Relaxed structures: Pm-3m MgAg(100) on Fm-3m LaTe(100)

2 cells of MgAg(100) on 1 of LaTe(100), with [01-1] along [011]; the film is strained by −1.6% and −1.6% in the plane and +2.6% along its normal. The learned potential PET-MAD placed the film on the substrate, for up to three pairs of terminations. DFT then relaxed up to 6 Å on each side of the interface, with the rest of the substrate held and the rest of the film rigid, and the same atoms of each slab alone.

The interface (8 Ag, 4 La, 8 Mg and 4 Te atoms), relaxed in r2SCAN+rVV10:
24
Lattice="4.5725 0 0 0 4.5725 0 0 0 38.4" pbc="T T F"
Te 0.015 4.565 7.212
La 2.302 2.28 7.624
La 0.008 4.566 10.545
Te 2.295 2.281 10.699
Te 0.007 0.009 13.849
La 2.292 2.296 13.873
La 0.015 0.02 17.134
Te 2.3 2.305 17.062
Ag 2.304 0.042 19.62
Ag 0.018 2.325 19.62
Mg 0.017 0.041 21.241
Mg 2.304 2.329 21.314
Ag 2.304 0.043 22.971
Ag 0.018 2.329 22.971
Mg 0.018 0.043 24.609
Mg 2.304 2.329 24.609
Ag 2.304 0.043 26.295
Ag 0.018 2.329 26.295
Mg 0.017 0.041 27.94
Mg 2.304 2.328 27.94
Ag 2.303 0.043 29.641
Ag 0.016 2.329 29.641
Mg 0.016 0.041 31.233
Mg 2.302 2.327 31.233

The strained slab of Pm-3m MgAg(100) alone (8 Ag and 8 Mg atoms), relaxed in r2SCAN+rVV10:
16
Lattice="4.5725 0 0 0 4.5725 0 0 0 25.6" pbc="T T F"
Ag 2.308 0.046 7.014
Ag 0.022 2.333 7.014
Mg 0.022 0.046 8.607
Mg 2.308 2.333 8.607
Ag 2.308 0.047 10.344
Ag 0.022 2.333 10.344
Mg 0.023 0.047 11.971
Mg 2.309 2.333 11.971
Ag 2.309 0.047 13.657
Ag 0.023 2.333 13.657
Mg 0.022 0.045 15.302
Mg 2.308 2.331 15.302
Ag 2.307 0.046 17.003
Ag 0.021 2.333 17.003
Mg 0.021 0.045 18.595
Mg 2.307 2.331 18.595

The interface (8 Ag, 4 La, 8 Mg and 4 Te atoms), relaxed in r2SCAN+rVV10:
24
Lattice="4.5725 0 0 0 4.5725 0 0 0 38.4" pbc="T T F"
Te 0.015 4.565 7.13
La 2.302 2.28 7.542
La 0.008 4.566 10.463
Te 2.295 2.281 10.617
Te 0.059 0.034 13.685
La 2.346 2.322 13.869
La 0.094 0.064 16.877
Te 2.378 2.349 17.079
Mg 2.41 0.098 19.688
Mg 0.124 2.379 19.688
Ag 0.127 0.093 21.212
Ag 2.411 2.387 21.397
Mg 2.415 0.1 22.984
Mg 0.127 2.385 22.985
Ag 0.129 0.1 24.646
Ag 2.415 2.386 24.646
Mg 2.415 0.1 26.332
Mg 0.129 2.386 26.332
Ag 0.127 0.1 27.99
Ag 2.413 2.386 27.99
Mg 2.412 0.098 29.691
Mg 0.126 2.384 29.691
Ag 0.126 0.099 31.298
Ag 2.412 2.385 31.298

The strained slab of Pm-3m MgAg(100) alone (8 Ag and 8 Mg atoms), relaxed in r2SCAN+rVV10:
16
Lattice="4.5725 0 0 0 4.5725 0 0 0 25.6" pbc="T T F"
Mg 2.419 0.103 7.003
Mg 0.126 2.388 7
Ag 0.136 0.103 8.595
Ag 2.412 2.388 8.592
Mg 2.417 0.101 10.302
Mg 0.128 2.388 10.302
Ag 0.13 0.102 11.949
Ag 2.417 2.388 11.949
Mg 2.417 0.102 13.634
Mg 0.13 2.388 13.634
Ag 0.128 0.102 15.292
Ag 2.415 2.388 15.292
Mg 2.414 0.1 16.993
Mg 0.128 2.386 16.993
Ag 0.127 0.1 18.6
Ag 2.413 2.387 18.6
